Relaxed crystal structures

VOF2 (Cc), relaxed in r2SCAN+rVV10:
{"group": "Cc", "cell": {"a": 8.603, "b": 5.009, "c": 5.255, "beta": 122.94}, "sites": [["V", "4a", 0.039, 0.2629, 0.038], ["O", "4a", 0.2532, 0.3479, 0.256], ["F", "4a", 0.9491, 0.435, 0.264], ["F", "4a", 0.0565, 0.0716, 0.735]]}

RbVOF3 (P4mm), relaxed in r2SCAN+rVV10:
{"group": "P4mm", "cell": {"a": 3.853, "c": 6.345}, "sites": [["Rb", "1b", 0.5, 0.5, 0.56], ["V", "1a", 0, 0, 0.0218], ["O", "1a", 0, 0, 0.2758], ["F", "1a", 0, 0, 0.7096], ["F", "2c", 0.5, 0, -0.0211]]}

CsVOF3 (P4bm), relaxed in r2SCAN+rVV10:
{"group": "P4bm", "cell": {"a": 5.401, "c": 6.517}, "sites": [["Cs", "2b", 0.5, 0, 0], ["V", "2a", 0, 0, 0.4933], ["O", "2a", 0, 0, 0.7414], ["F", "2a", 0, 0, 0.1936], ["F", "4c", 0.1916, 0.6916, 0.4604]]}

CsVOF3 (P4212), relaxed in r2SCAN+rVV10:
{"group": "P42_12", "cell": {"a": 5.402, "c": 6.486}, "sites": [["Cs", "2a", 0, 0, 0], ["V", "2c", 0, 0.5, 0.5242], ["O", "2c", 0, 0.5, 0.7738], ["F", "2c", 0, 0.5, 0.2247], ["F", "4f", 0.1888, 0.1888, 0.5]]}

KVO2F (Pmm2), relaxed in r2SCAN:
{"group": "Pmm2", "cell": {"a": 3.354, "b": 4.005, "c": 5.271}, "sites": [["K", "1d", 0.5, 0.5, 0.47], ["V", "1a", 0, 0, -0.0313], ["O", "1a", 0, 0, 0.28], ["O", "1c", 0.5, 0, 0.8164], ["F", "1b", 0, 0.5, 0.9254]]}

CsVOF3 (P4bm), relaxed in r2SCAN:
{"group": "P4bm", "cell": {"a": 5.445, "c": 6.592}, "sites": [["Cs", "2b", 0.5, 0, 0], ["V", "2a", 0, 0, 0.4891], ["O", "2a", 0, 0, 0.7342], ["F", "2a", 0, 0, 0.1916], ["F", "4c", 0.1978, 0.6978, 0.4562]]}

FrVOF3 (P4bm), relaxed in r2SCAN+rVV10:
{"group": "P4bm", "cell": {"a": 5.469, "c": 6.595}, "sites": [["Fr", "2b", 0.5, 0, 0], ["V", "2a", 0, 0, 0.4948], ["O", "2a", 0, 0, 0.7399], ["F", "2a", 0, 0, 0.1993], ["F", "4c", 0.2007, 0.7007, 0.4632]]}
